Relaxed structures from a DFT study of a free-standing (100) film of 2 cation layers cut from polar orthorhombic (Pca21) ZrO2; polar axis c, bare

They can include metastable forms, forms that only their symmetry keeps from distorting, and reference structures, such as a clean host or a free molecule. Many lattices were held, and may come from another functional. Learned potentials proposed many of the starting structures, and made any amorphous part.

A film (8 O and 4 Zr atoms), relaxed in r2SCAN+rVV10:
12
Lattice="5.0622 0 0 0 5.0847 0 0 0 18.5" pbc="T T F"
O 4.945 0.154 6.993
O 2.413 2.697 6.993
Zr 3.678 1.427 7.912
Zr 1.147 3.969 7.914
O 2.417 0.153 8.809
O 4.947 2.694 8.809
O 4.951 0.148 9.691
O 2.418 2.693 9.691
Zr 1.153 1.42 10.587
Zr 3.684 3.963 10.587
O 2.419 0.15 11.507
O 4.949 2.691 11.507
